Relaxed surfaces of SbNb3 (Pm-3n)

Miller indices refer to the conventional cell with roughly a = 5.2 Å. A slab's termination, or an adsorbate's site, needn't be the most stable one. Unless it was free, the lattice is the bulk crystal's, which may come from another functional.

A (100) slab (36 Nb and 12 Sb atoms), relaxed in PBEsol:
48
Lattice="7.4065 0 0 0 7.4065 0 0 0 30.4916" pbc="T T F"
Nb 1.852 1.852 7.625
Sb 7.322 3.787 8.508
Sb 3.787 7.322 8.508
Nb 6.57 0.967 8.854
Nb 4.54 2.736 8.854
Nb 2.736 4.54 8.854
Nb 0.967 6.57 8.854
Nb 5.555 5.555 9.883
Nb 1.852 1.852 10.036
Nb 4.626 0.917 11.276
Nb 6.484 2.786 11.276
Nb 0.917 4.626 11.276
Nb 2.786 6.484 11.276
Sb 3.725 3.725 11.387
Sb 7.385 7.385 11.387
Nb 1.852 1.852 12.624
Nb 5.555 5.555 12.608
Sb 3.704 -0.001 13.916
Sb -0.001 3.704 13.916
Nb 6.48 0.927 13.956
Nb 4.63 2.776 13.956
Nb 2.776 4.63 13.956
Nb 0.927 6.48 13.956
Nb 5.555 5.555 15.229
Nb 1.852 1.852 15.263
Nb 4.631 0.927 16.536
Nb 6.479 2.776 16.536
Nb 0.927 4.631 16.536
Nb 2.776 6.479 16.536
Sb 0.001 0.001 16.576
Sb 3.703 3.703 16.576
Nb 1.852 1.852 17.883
Nb 5.555 5.555 17.867
Sb 3.681 0.022 19.105
Sb 0.022 3.681 19.105
Nb 6.489 0.923 19.216
Nb 4.62 2.78 19.216
Nb 2.78 4.62 19.216
Nb 0.923 6.489 19.216
Nb 5.555 5.555 20.456
Nb 1.852 1.852 20.609
Nb 4.671 0.837 21.637
Nb 6.439 2.867 21.637
Nb 0.837 4.671 21.637
Nb 2.867 6.439 21.637
Sb 0.084 0.084 21.984
Sb 3.619 3.619 21.984
Nb 5.555 5.555 22.866

A (100) slab (18 Nb and 6 Sb atoms), relaxed in PBEsol with the first 8 atoms held:
24
Lattice="5.2372 0 0 0 5.2372 0 0 0 29.1823" pbc="T T F"
Sb 0 0 12.627
Nb 2.619 1.309 12.627
Nb 2.619 3.928 12.627
Nb 0 2.619 13.936
Nb 1.309 0 15.246
Nb 3.928 0 15.246
Sb 2.619 2.619 15.246
Nb 0 2.619 16.555
Sb 0 0 7.295
Nb 2.619 1.349 7.583
Nb 2.619 3.888 7.583
Nb 0 2.619 8.549
Nb 1.302 0 9.99
Nb 3.935 0 9.99
Sb 2.619 2.619 10.084
Nb 0 2.619 11.3
Sb 0 0 17.821
Nb 2.619 1.32 17.894
Nb 2.619 3.917 17.894
Nb 0 2.619 19.18
Nb 1.26 0 20.404
Nb 3.977 0 20.404
Sb 2.619 2.619 20.581
Nb 0 2.619 21.629

A (110) slab (18 Nb and 6 Sb atoms), relaxed in PBEsol with the first 8 atoms held:
24
Lattice="5.2372 0 0 0 7.4065 0 0 0 24.9639" pbc="T T F"
Sb 2.619 0 11.093
Sb 0 3.703 11.093
Nb 2.619 4.629 12.019
Nb 0 6.481 12.019
Nb 1.309 1.852 12.945
Nb 3.928 1.852 12.945
Nb 0 4.629 13.871
Nb 2.619 6.481 13.871
Sb 0 0.063 7.479
Sb 2.619 3.641 7.479
Nb 2.619 0.8 8.297
Nb 0 2.903 8.297
Nb 1.309 5.555 9.287
Nb 3.928 5.555 9.287
Nb 0 0.997 10.182
Nb 2.619 2.707 10.182
Sb 0 0.019 14.728
Sb 2.619 3.684 14.728
Nb 2.619 0.973 15.924
Nb 0 2.73 15.924
Nb 1.309 5.555 16.514
Nb 3.928 5.555 16.514
Nb 0 0.7 17.409
Nb 2.619 3.003 17.409

A (211) slab (30 Nb and 10 Sb atoms), relaxed in PBEsol:
40
Lattice="7.4065 0 0 0 9.0711 0 0 0 24.4013" pbc="T T F"
Nb 2.688 3.82 7.682
Nb 4.718 8.355 7.682
Sb 7.335 2.945 7.828
Sb 0.071 7.481 7.828
Nb 2.019 0.61 7.989
Nb 5.388 5.145 7.989
Nb 4.51 2.319 8.537
Nb 2.897 6.854 8.537
Nb 6.446 0.72 9.476
Nb 0.96 5.256 9.476
Nb 1.846 2.243 10.009
Nb 5.56 6.779 10.009
Sb 3.706 0.006 10.185
Sb 3.7 4.542 10.185
Nb 6.484 3.792 10.567
Nb 0.923 8.328 10.567
Nb 4.658 2.258 11.642
Nb 2.749 6.794 11.642
Sb 0 1.512 12.201
Nb 1.795 3.78 12.201
Sb 0 6.047 12.201
Nb 5.612 8.315 12.201
Nb 2.749 0.765 12.759
Nb 4.658 5.301 12.759
Nb 6.484 3.767 13.834
Nb 0.923 8.303 13.834
Sb 3.7 3.018 14.216
Sb 3.706 7.553 14.216
Nb 5.56 0.781 14.393
Nb 1.846 5.316 14.393
Nb 0.96 2.304 14.925
Nb 6.446 6.839 14.925
Nb 2.897 0.705 15.864
Nb 4.51 5.241 15.864
Nb 5.388 2.414 16.413
Nb 2.019 6.949 16.413
Sb 0.071 0.078 16.573
Sb 7.335 4.614 16.573
Nb 2.688 3.739 16.719
Nb 4.718 8.275 16.719

A (210) slab (60 Nb and 20 Sb atoms), relaxed in PBEsol:
80
Lattice="5.2372 0 0 0 23.4214 0 0 0 26.4907" pbc="T T F"
Sb 0 23.362 7.415
Nb 0 4.836 8.246
Nb 0 16.458 8.238
Sb 2.619 15.164 8.346
Sb 2.619 3.515 8.376
Nb 2.619 0.364 8.529
Nb 2.619 6.428 8.633
Nb 1.394 9.428 8.74
Nb 3.844 9.428 8.74
Nb 2.619 12.147 8.671
Nb 2.619 18.079 8.656
Nb 1.368 21.112 8.691
Nb 3.869 21.112 8.691
Nb 0 2.369 9.136
Nb 0 14.118 9.248
Sb 0 18.765 9.748
Sb 0 7.115 9.772
Nb 0 11.706 10.17
Nb 0 0.028 10.313
Nb 2.619 1.752 10.79
Nb 1.314 4.699 10.839
Nb 3.923 4.699 10.839
Nb 2.619 13.46 10.844
Nb 2.619 7.62 10.928
Nb 1.315 16.373 10.869
Nb 3.923 16.373 10.869
Nb 2.619 19.32 10.897
Sb 2.619 10.569 11.032
Sb 2.619 22.27 10.971
Nb 0 9.381 11.525
Nb 0 21.076 11.477
Sb 0 2.367 12.039
Sb 0 14.028 12.091
Nb 0 7.036 12.688
Nb 0 18.743 12.675
Nb 1.298 0.013 13.205
Nb 3.939 0.013 13.205
Nb 2.619 2.94 13.19
Sb 2.619 5.855 13.245
Nb 2.619 14.645 13.225
Sb 2.619 17.566 13.245
Nb 2.619 8.771 13.301
Nb 1.298 11.697 13.285
Nb 3.939 11.697 13.285
Nb 2.619 20.488 13.266
Nb 0 4.675 13.803
Nb 0 16.389 13.815
Sb 0 21.104 14.399
Sb 0 9.344 14.452
Nb 0 2.33 14.965
Nb 0 14.056 15.014
Sb 2.619 1.142 15.459
Sb 2.619 12.862 15.52
Nb 2.619 4.091 15.563
Nb 2.619 15.812 15.593
Nb 1.315 18.759 15.622
Nb 3.923 18.759 15.622
Nb 2.619 21.672 15.646
Nb 1.314 7.012 15.652
Nb 3.923 7.012 15.652
Nb 2.619 9.958 15.701
Nb 0 11.683 16.178
Nb 0 0.005 16.321
Sb 0 4.596 16.718
Sb 0 16.367 16.743
Nb 0 21.015 17.243
Nb 0 9.341 17.355
Nb 1.394 2.283 17.751
Nb 3.844 2.283 17.751
Nb 1.368 14.02 17.8
Nb 3.869 14.02 17.8
Nb 2.619 17.053 17.835
Nb 2.619 22.985 17.82
Nb 2.619 5.282 17.857
Nb 2.619 11.347 17.962
Sb 2.619 8.196 18.115
Sb 2.619 19.968 18.145
Nb 0 6.875 18.245
Nb 0 18.674 18.253
Sb 0 11.77 19.075

A (111) slab (48 Nb and 16 Sb atoms), relaxed in PBEsol:
64
Lattice="7.4065 0 0 0 12.8284 0 0 0 26.8748" pbc="T T F"
Nb 5.785 0.222 7.641
Nb 1.024 1.293 7.647
Nb 0.629 11.239 7.654
Sb 3.739 2.258 8.082
Sb 7.378 8.468 8.121
Nb 5.561 10.81 8.942
Nb 2.708 12.212 8.9
Nb 6.638 2.603 8.984
Nb 1.683 4.364 8.992
Nb 6.47 5.732 9.021
Nb 2.847 9.16 8.961
Sb 3.675 6.427 9.564
Sb 0.025 12.799 9.906
Nb 4.64 0.527 10.374
Nb 1.854 2.157 10.361
Nb 4.686 3.755 10.394
Nb 0.865 6.887 10.389
Nb 5.504 8.609 10.406
Nb 0.956 10.12 10.378
Sb 3.697 10.714 11.214
Sb 0 4.25 11.272
Nb 5.548 6.402 11.847
Nb 2.768 4.832 11.878
Nb 2.761 8.025 11.863
Nb 1.91 0.017 11.978
Nb 6.469 1.634 11.964
Nb 6.47 11.146 11.964
Sb 3.712 2.182 12.666
Sb 7.395 8.502 12.699
Nb 0.934 5.887 13.448
Nb 4.637 9.08 13.427
Nb 1.816 10.646 13.415
Nb 4.653 12.336 13.425
Nb 0.95 2.631 13.45
Nb 5.519 4.321 13.46
Sb 3.691 6.465 14.176
Sb 0.008 12.784 14.209
Nb 2.766 0.504 14.911
Nb 5.613 2.121 14.896
Nb 2.767 3.82 14.911
Nb 6.464 6.941 15.012
Nb 1.845 8.565 15.028
Nb 6.471 10.134 14.997
Sb 3.703 10.716 15.603
Sb 7.4 4.252 15.661
Nb 0.937 1.611 16.501
Nb 4.659 4.846 16.497
Nb 1.801 6.358 16.469
Nb 4.568 8.079 16.485
Nb 0.983 11.212 16.481
Nb 5.558 12.809 16.514
Sb 3.728 2.167 16.968
Sb 7.379 8.54 17.311
Nb 1.858 4.157 17.933
Nb 6.55 5.806 17.914
Nb 2.766 9.234 17.854
Nb 5.387 10.602 17.883
Nb 2.935 12.363 17.891
Nb 6.412 2.755 17.975
Sb 3.675 6.499 18.754
Sb 0.035 12.709 18.793
Nb 4.727 0.845 19.228
Nb 2.082 1.916 19.234
Nb 4.332 3.728 19.221

A (221) slab (72 Nb and 24 Sb atoms), relaxed in PBEsol:
96
Lattice="11.7107 0 0 -4.6843 14.0528 0 0 0 25.2544" pbc="T T F"
Sb -1.162 7.391 7.445
Nb 8.1 5.936 7.619
Nb 5.869 12.993 7.69
Nb 8.182 0.565 8.116
Nb 5.809 7.571 8.095
Sb 2.393 4.663 8.235
Sb 0.128 11.728 8.201
Nb -0.498 4.605 8.365
Nb 5.548 4.735 8.376
Nb -2.742 11.574 8.435
Nb 3.265 11.801 8.363
Nb 10.446 1.528 8.832
Nb 8.119 8.524 8.8
Sb 5.814 1.924 9.099
Nb 8.237 3.817 9.126
Nb 1.117 7.281 9.121
Sb 3.477 8.975 9.086
Nb 5.896 10.851 9.119
Nb 3.431 0.222 9.165
Nb 1.122 2.342 9.618
Nb -1.215 9.386 9.568
Nb -4.067 13.239 9.894
Nb -1.76 6.186 10.005
Nb 4.154 6.203 9.968
Nb 1.835 13.236 9.988
Sb 7.062 6.246 10.23
Sb 4.74 13.278 10.249
Nb 3.481 3.079 10.437
Nb 1.165 10.127 10.45
Nb 1.128 5.316 10.799
Nb -1.174 12.337 10.8
Nb 8.192 1.757 10.856
Sb 10.533 3.505 10.937
Nb 5.85 8.791 10.852
Sb -3.515 10.549 10.946
Nb 5.833 3.888 11.288
Nb 3.513 10.914 11.287
Nb 11.205 0.817 11.744
Sb 0.033 7.813 11.741
Sb 2.375 0.77 11.76
Nb 5.28 0.759 11.758
Nb 2.943 7.797 11.757
Nb 8.845 7.847 11.751
Nb 8.208 4.626 12.213
Nb 5.871 11.65 12.231
Nb 1.222 3.308 12.549
Sb 3.497 5.076 12.622
Nb -1.109 10.336 12.573
Sb 1.187 12.1 12.632
Nb 5.793 6.84 12.682
Nb 3.463 13.867 12.705
Nb -1.187 5.526 13.024
Nb -3.524 12.55 13.041
Nb 9.874 2.306 13.51
Nb 4.089 2.364 13.496
Sb 6.993 2.353 13.494
Nb 7.55 9.328 13.503
Nb 1.742 9.379 13.498
Sb 4.651 9.362 13.514
Nb 1.172 6.262 13.967
Nb -1.149 13.288 13.967
Sb 8.2 6.626 14.308
Sb 5.862 13.67 14.317
Nb 1.176 1.366 14.399
Nb -1.166 8.385 14.402
Nb 5.859 4.839 14.455
Nb 3.556 11.859 14.455
Nb 5.888 0.044 14.818
Nb 3.519 7.048 14.804
Sb -0.056 3.898 15.006
Sb -2.378 10.93 15.025
Nb 6.444 10.99 15.25
Nb 2.849 3.94 15.267
Nb 0.53 10.973 15.287
Nb 8.751 3.937 15.361
Nb 8.247 0.78 15.636
Nb 5.899 7.789 15.687
Nb 5.937 2.901 16.089
Nb -1.212 6.324 16.136
Nb 3.567 9.895 16.134
Nb -3.552 13.359 16.128
Sb 3.554 1.199 16.156
Sb 1.207 8.201 16.169
Nb 10.634 1.595 16.422
Nb 8.276 8.651 16.454
Nb 7.426 5.602 16.819
Nb 1.42 5.375 16.891
Nb -0.864 12.441 16.878
Nb 5.182 12.57 16.89
Sb 2.292 12.512 17.02
Nb 1.187 2.558 17.138
Sb 4.556 5.448 17.053
Nb -1.125 9.605 17.16
Nb -1.185 4.183 17.564
Nb -3.416 11.24 17.635
Sb 5.846 9.785 17.809

A (321) slab (48 Nb and 16 Sb atoms), relaxed in PBEsol with the first 24 atoms held:
64
Lattice="9.0711 0 0 3.0237 11.3136 0 0 0 25.9776" pbc="T T F"
Nb 8.315 5.051 11.239
Nb 6.803 7.879 11.239
Nb 2.268 1.212 11.589
Nb 3.78 6.869 11.589
Sb 4.536 9.697 11.589
Sb 9.071 9.697 11.589
Nb 8.315 0.202 11.939
Nb 6.803 3.03 11.939
Nb 5.291 1.01 12.639
Nb 3.78 3.839 12.639
Nb 0.756 2.828 12.989
Sb 1.512 5.657 12.989
Sb 6.047 5.657 12.989
Nb 2.268 8.485 12.989
Nb 8.315 7.475 13.339
Nb 6.803 10.303 13.339
Nb 5.291 8.283 14.039
Nb 3.78 11.112 14.039
Sb 3.024 1.616 14.388
Sb 7.559 1.616 14.388
Nb 8.315 4.445 14.388
Nb 9.827 10.101 14.388
Nb 5.291 3.434 14.738
Nb 3.78 6.263 14.738
Sb 10.479 10.503 7.438
Nb 8.443 1.868 7.665
Nb 5.088 1.068 7.907
Nb 3.82 3.836 8.02
Nb 9.671 4.444 8.447
Nb 2.294 1.926 8.56
Sb 7.532 6.42 8.71
Sb 3.008 6.533 8.736
Nb 6.827 3.484 8.847
Nb 8.435 9.158 8.895
Nb 5.304 8.374 9.212
Nb 3.782 11.179 9.182
Nb 6.797 0.679 9.819
Nb 11.354 9.12 9.876
Nb 5.282 5.236 10.134
Nb 6.862 10.879 10.058
Sb 4.529 2.42 10.309
Sb 9.091 2.424 10.314
Nb 2.242 4.263 10.476
Nb 9.813 7.083 10.523
Nb 2.287 4.215 15.449
Nb 9.852 7.065 15.512
Sb 3.017 8.908 15.656
Sb 7.539 8.909 15.663
Nb 5.242 0.432 15.795
Nb 6.812 6.096 15.841
Nb 0.75 2.19 16.06
Nb 5.3 10.716 16.269
Nb 8.282 0.151 16.788
Nb 6.901 2.928 16.831
Nb 3.774 2.082 17.1
Nb 5.231 7.822 17.141
Sb 9.132 4.771 17.249
Sb 4.569 4.87 17.236
Nb 9.8 9.408 17.413
Nb 2.45 6.886 17.526
Nb 8.247 7.448 17.936
Nb 7.054 10.1 18.137
Nb 3.738 9.487 18.27
Sb 6.033 0.801 18.545

A (310) slab (84 Nb and 28 Sb atoms), relaxed in PBEsol:
112
Lattice="5.2372 0 0 0 33.1229 0 0 0 26.373" pbc="T T F"
Nb 1.367 30.666 7.756
Nb 3.87 30.666 7.756
Nb 2.619 17.173 7.912
Nb 2.619 0.242 7.989
Sb 2.619 3.249 8.008
Sb 2.619 20.012 7.974
Nb 0 4.535 8.068
Sb 0 11.472 8.121
Nb 0 21.269 8.074
Sb 0 28.132 8.242
Nb 2.619 6.089 8.69
Nb 0 18.75 8.688
Nb 2.619 22.811 8.745
Nb 0 2.103 8.783
Nb 1.37 9.076 9.112
Nb 3.867 9.076 9.112
Nb 2.619 11.706 9.27
Nb 1.381 25.767 9.274
Nb 3.856 25.767 9.274
Nb 0 16.306 9.443
Nb 0 32.713 9.398
Nb 2.619 28.548 9.474
Sb 2.619 14.861 9.596
Sb 0 6.62 9.868
Sb 0 23.304 9.923
Sb 2.619 31.47 10.118
Nb 0 13.621 10.15
Nb 2.619 17.878 10.207
Nb 2.619 1.242 10.29
Nb 0 30.214 10.413
Nb 1.315 4.114 10.675
Nb 3.922 4.114 10.675
Nb 1.313 20.762 10.653
Nb 3.924 20.762 10.653
Nb 0 11.165 11.013
Nb 2.619 7.008 11.078
Nb 2.619 23.644 11.159
Nb 0 27.768 11.234
Sb 2.619 9.917 11.525
Sb 0 18.274 11.516
Sb 0 1.63 11.592
Nb 2.619 12.811 11.731
Sb 2.619 26.556 11.731
Nb 0 8.681 11.885
Nb 0 25.273 12.015
Nb 2.619 29.389 12.099
Nb 1.32 15.714 12.158
Nb 3.917 15.714 12.158
Nb 1.299 32.281 12.483
Nb 3.938 32.281 12.483
Nb 2.619 18.656 12.71
Nb 2.619 2.08 12.795
Nb 0 6.204 12.768
Nb 0 22.771 12.801
Sb 0 13.259 13.042
Sb 2.619 4.968 13.187
Sb 2.619 21.53 13.187
Sb 0 29.801 13.331
Nb 0 3.733 13.605
Nb 2.619 7.857 13.578
Nb 0 20.289 13.572
Nb 2.619 24.404 13.663
Nb 1.299 10.779 13.89
Nb 3.938 10.779 13.89
Nb 1.32 27.346 14.215
Nb 3.917 27.346 14.215
Nb 2.619 13.671 14.274
Nb 0 17.787 14.358
Nb 0 1.256 14.488
Sb 2.619 16.504 14.642
Nb 2.619 30.249 14.642
Sb 2.619 0.02 14.848
Sb 0 8.307 14.781
Sb 0 24.786 14.857
Nb 0 15.292 15.139
Nb 2.619 19.416 15.214
Nb 2.619 2.929 15.295
Nb 0 31.895 15.36
Nb 1.315 5.823 15.699
Nb 3.922 5.823 15.699
Nb 1.313 22.298 15.72
Nb 3.924 22.298 15.72
Nb 0 12.846 15.96
Nb 2.619 8.695 16.083
Nb 2.619 25.181 16.166
Nb 0 29.439 16.223
Sb 2.619 11.589 16.255
Sb 0 3.316 16.505
Sb 0 19.756 16.45
Sb 2.619 28.199 16.777
Nb 2.619 14.512 16.899
Nb 0 26.754 16.93
Nb 0 10.346 16.975
Nb 1.381 17.293 17.099
Nb 3.856 17.293 17.099
Nb 2.619 31.353 17.103
Nb 1.37 0.861 17.261
Nb 3.867 0.861 17.261
Nb 0 7.834 17.59
Nb 2.619 20.248 17.628
Nb 2.619 3.848 17.683
Nb 0 24.31 17.685
Sb 0 14.928 18.131
Nb 0 5.402 18.305
Nb 0 21.791 18.299
Sb 0 31.588 18.252
Sb 2.619 6.688 18.365
Nb 2.619 9.695 18.384
Sb 2.619 23.047 18.399
Nb 2.619 25.887 18.461
Nb 1.367 12.394 18.617
Nb 3.87 12.394 18.617

A (321) slab (96 Nb and 32 Sb atoms), relaxed in PBEsol:
128
Lattice="9.0711 0 0 -3.0237 22.6272 0 0 0 26.6774" pbc="T T F"
Nb 4.983 20.515 7.626
Nb 6.895 0.592 7.772
Nb 2.348 21.322 8.234
Nb 3.733 1.431 8.286
Sb 1.394 3.137 8.298
Sb 6.03 3.324 8.335
Sb 4.451 14.556 8.36
Sb 0 14.609 8.544
Nb 0.673 0.128 8.568
Nb 5.336 17.248 8.65
Nb 2.317 5.91 8.669
Nb 3.874 11.749 8.772
Nb 8.198 5.194 8.857
Nb 2.145 16.517 8.861
Nb 0.758 19.135 8.946
Nb 6.914 7.84 9.01
Nb 3.676 8.627 9.527
Nb -2.385 19.956 9.457
Nb 5.385 5.96 9.558
Nb -0.763 17.231 9.606
Sb 1.463 10.508 9.688
Nb 3.764 18.955 9.746
Nb 8.315 1.952 9.799
Nb 0.841 7.533 9.839
Sb 6.097 10.492 9.795
Sb -0.012 21.763 9.847
Nb 2.266 13.335 9.926
Nb 3.763 3.869 10.079
Sb 4.512 21.767 10.086
Nb 5.304 1.004 10.162
Nb -0.858 12.43 10.204
Nb 6.78 15.227 10.232
Nb 2.292 1.787 10.821
Nb 0.775 4.658 10.807
Nb 5.276 13.14 10.866
Nb 3.719 15.97 10.865
Nb -0.728 9.27 11.131
Nb 6.842 3.635 11.207
Sb 3.06 6.45 11.317
Sb 7.605 6.447 11.333
Nb 0.789 14.932 11.316
Sb 1.495 17.763 11.323
Sb 5.969 17.804 11.33
Nb 2.212 20.551 11.261
Nb 5.316 8.277 11.528
Nb 3.76 11.113 11.557
Nb -0.797 19.57 11.607
Nb -2.25 22.41 11.597
Nb 2.3 9.106 12.232
Nb 0.764 11.971 12.225
Nb 6.755 0.671 12.352
Nb 5.305 20.386 12.385
Sb 0.022 2.406 12.601
Sb 4.492 2.464 12.597
Nb 5.303 5.259 12.578
Nb 6.794 10.924 12.612
Nb -0.814 16.576 12.616
Nb 0.761 22.241 12.649
Sb -1.524 13.742 12.667
Sb 3.051 13.719 12.718
Nb 2.255 4.215 12.972
Nb 0.778 7.092 12.953
Nb 5.292 15.532 12.992
Nb 3.721 18.41 13.018
Nb 8.374 5.025 13.66
Nb 6.803 7.903 13.686
Nb 2.245 16.343 13.724
Nb 0.769 19.221 13.705
Nb 2.262 1.195 14.029
Sb -0.028 9.716 13.96
Sb 4.548 9.694 14.011
Nb 3.838 6.86 14.062
Nb 5.301 12.511 14.065
Nb -2.279 18.176 14.099
Sb -1.468 20.972 14.081
Sb 3.002 21.029 14.077
Nb 8.363 0.137 14.325
Nb 6.79 3.05 14.293
Nb 0.724 14.33 14.446
Nb 2.26 11.464 14.452
Nb 5.274 1.026 15.08
Nb 3.82 3.866 15.071
Nb -0.736 12.322 15.12
Nb 6.779 15.158 15.149
Sb 6.126 5.631 15.347
Sb 4.49 16.988 15.345
Nb 0.811 2.884 15.416
Sb 1.529 5.673 15.354
Nb 2.235 8.504 15.362
Sb -0.037 16.986 15.36
Nb 3.752 14.165 15.546
Nb 5.253 19.801 15.47
Nb -0.696 7.466 15.813
Nb 6.819 10.296 15.812
Nb 2.249 18.778 15.87
Nb 0.732 21.648 15.856
Nb 5.315 8.208 16.446
Nb 3.882 11.005 16.473
Nb -2.281 22.431 16.516
Sb 7.583 1.669 16.591
Nb -0.739 19.566 16.598
Sb 3.035 1.673 16.83
Nb 0.757 10.101 16.751
Nb 2.183 15.902 16.838
Nb 8.331 4.481 16.931
Sb 5.998 12.944 16.882
Nb 3.78 21.484 16.878
Sb 1.561 12.928 16.989
Nb 3.787 6.204 17.071
Nb 6.71 17.475 17.12
Nb 5.409 3.48 17.22
Nb -0.652 14.808 17.15
Nb 2.266 4.3 17.732
Nb 5.18 15.595 17.668
Nb 0.879 6.918 17.816
Nb 3.897 18.241 17.82
Nb -0.851 11.686 17.905
Nb 6.759 6.187 18.028
Nb 0.707 17.526 18.009
Nb 5.375 0.68 18.11
Sb 3.024 8.827 18.133
Sb 7.643 8.88 18.318
Sb 6.065 20.111 18.343
Nb 0.675 2.113 18.443
Sb 1.629 20.298 18.38
Nb -0.709 22.004 18.391
Nb 8.224 0.217 18.905
Nb 7.112 2.92 19.051
